Relaxed structures: Sc3GeS2

Superlattices of Sc3GeS2 and Sc3SiS2 were built with (001) interfaces. Each has n planes of Ge and then n of Si, and n was varied. Indices refer to the conventional cell of the ordered crystal (Immm). On the cubic axes of the simpler crystal in which S and Ge aren't told apart, (001) is of the type {110}. Each stands free: its atoms and lattice relaxed, so the two kinds of layer share one in-plane lattice. The two pure crystals are given unstrained, in the same structure.

Sc3GeS2 (Immm), relaxed in PBEsol:
{"group": "Immm", "cell": {"a": 3.707, "b": 5.256, "c": 11.166}, "sites": [["Ge", "2d", 0, 0.5, 0], ["S", "4j", 0, 0.5, 0.334], ["Sc", "2a", 0, 0, 0], ["Sc", "4i", 0, 0, 0.3307]]}

Sc3GeS2 (Immm), relaxed in HSE06:
{"group": "Immm", "cell": {"a": 3.751, "b": 5.306, "c": 11.284}, "sites": [["Ge", "2d", 0, 0.5, 0], ["S", "4j", 0, 0.5, 0.3329], ["Sc", "2a", 0, 0, 0], ["Sc", "4i", 0, 0, 0.3337]]}

Sc3GeS2 (Immm), relaxed in HSE12+SOC:
{"group": "Immm", "cell": {"a": 3.75, "b": 5.301, "c": 11.277}, "sites": [["Ge", "2d", 0, 0.5, 0], ["S", "4j", 0, 0.5, 0.3328], ["Sc", "2a", 0, 0, 0], ["Sc", "4i", 0, 0, 0.3341]]}

Sc6SiGeS4 (Pmmm), 1 + 1 superlattice, relaxed in PBEsol:
{"group": "Pmmm", "cell": {"a": 3.702, "b": 5.244, "c": 11.152}, "sites": [["Ge", "1d", 0.5, 0, 0.5], ["S", "2r", 0, 0.5, 0.3337], ["S", "2s", 0.5, 0, 0.1659], ["Sc", "1a", 0, 0, 0], ["Sc", "1h", 0.5, 0.5, 0.5], ["Sc", "2q", 0, 0, 0.3303], ["Sc", "2t", 0.5, 0.5, 0.1673], ["Si", "1e", 0, 0.5, 0]]}

Sc6SiGeS4 (Pmmm), 1 + 1 superlattice, relaxed in HSE06:
{"group": "Pmmm", "cell": {"a": 3.745, "b": 5.296, "c": 11.27}, "sites": [["Ge", "1d", 0.5, 0, 0.5], ["S", "2r", 0, 0.5, 0.3327], ["S", "2s", 0.5, 0, 0.167], ["Sc", "1a", 0, 0, 0], ["Sc", "1h", 0.5, 0.5, 0.5], ["Sc", "2q", 0, 0, 0.333], ["Sc", "2t", 0.5, 0.5, 0.164], ["Si", "1e", 0, 0.5, 0]]}

Sc6SiGeS4 (Pmmm), 1 + 1 superlattice, relaxed in HSE12+SOC:
{"group": "Pmmm", "cell": {"a": 3.743, "b": 5.292, "c": 11.264}, "sites": [["Ge", "1d", 0.5, 0, 0.5], ["S", "2r", 0, 0.5, 0.3326], ["S", "2s", 0.5, 0, 0.1673], ["Sc", "1a", 0, 0, 0], ["Sc", "1h", 0.5, 0.5, 0.5], ["Sc", "2q", 0, 0, 0.3333], ["Sc", "2t", 0.5, 0.5, 0.1635], ["Si", "1e", 0, 0.5, 0]]}

Sc6SiGeS4 (Pmmn), 2 + 2 superlattice, relaxed in PBEsol:
{"group": "Pmmn", "origin": 2, "cell": {"a": 3.7, "b": 5.246, "c": 22.309}, "sites": [["Ge", "2b", 0.25, 0.75, 0.8748], ["S", "2b", 0.25, 0.75, 0.0421], ["S", "2b", 0.25, 0.75, 0.2084], ["S", "2b", 0.25, 0.75, 0.5417], ["S", "2b", 0.25, 0.75, 0.7078], ["Sc", "2a", 0.25, 0.25, 0.0404], ["Sc", "2a", 0.25, 0.25, 0.21], ["Sc", "2a", 0.25, 0.25, 0.3753], ["Sc", "2a", 0.25, 0.25, 0.5411], ["Sc", "2a", 0.25, 0.25, 0.7085], ["Sc", "2a", 0.25, 0.25, 0.8747], ["Si", "2b", 0.25, 0.75, 0.3752]]}

Sc6SiGeS4 (Pmmn), 2 + 2 superlattice, relaxed in HSE06:
{"group": "Pmmn", "origin": 2, "cell": {"a": 3.742, "b": 5.296, "c": 22.553}, "sites": [["Ge", "2b", 0.25, 0.75, 0.8748], ["S", "2b", 0.25, 0.75, 0.0416], ["S", "2b", 0.25, 0.75, 0.2089], ["S", "2b", 0.25, 0.75, 0.5412], ["S", "2b", 0.25, 0.75, 0.7083], ["Sc", "2a", 0.25, 0.25, 0.0418], ["Sc", "2a", 0.25, 0.25, 0.2086], ["Sc", "2a", 0.25, 0.25, 0.3754], ["Sc", "2a", 0.25, 0.25, 0.5427], ["Sc", "2a", 0.25, 0.25, 0.707], ["Sc", "2a", 0.25, 0.25, 0.8747], ["Si", "2b", 0.25, 0.75, 0.3752]]}

Sc3SiS2 (Immm), relaxed in PBEsol:
{"group": "Immm", "cell": {"a": 3.687, "b": 5.237, "c": 11.163}, "sites": [["S", "4j", 0, 0.5, 0.3335], ["Sc", "2a", 0, 0, 0], ["Sc", "4i", 0, 0, 0.3323], ["Si", "2d", 0, 0.5, 0]]}

Sc3SiS2 (Immm), relaxed in HSE06:
{"group": "Immm", "cell": {"a": 3.731, "b": 5.284, "c": 11.28}, "sites": [["S", "4j", 0, 0.5, 0.3325], ["Sc", "2a", 0, 0, 0], ["Sc", "4i", 0, 0, 0.3354], ["Si", "2d", 0, 0.5, 0]]}

Sc3SiS2 (Immm), relaxed in HSE12+SOC:
{"group": "Immm", "cell": {"a": 3.73, "b": 5.28, "c": 11.274}, "sites": [["S", "4j", 0, 0.5, 0.3323], ["Sc", "2a", 0, 0, 0], ["Sc", "4i", 0, 0, 0.3358], ["Si", "2d", 0, 0.5, 0]]}
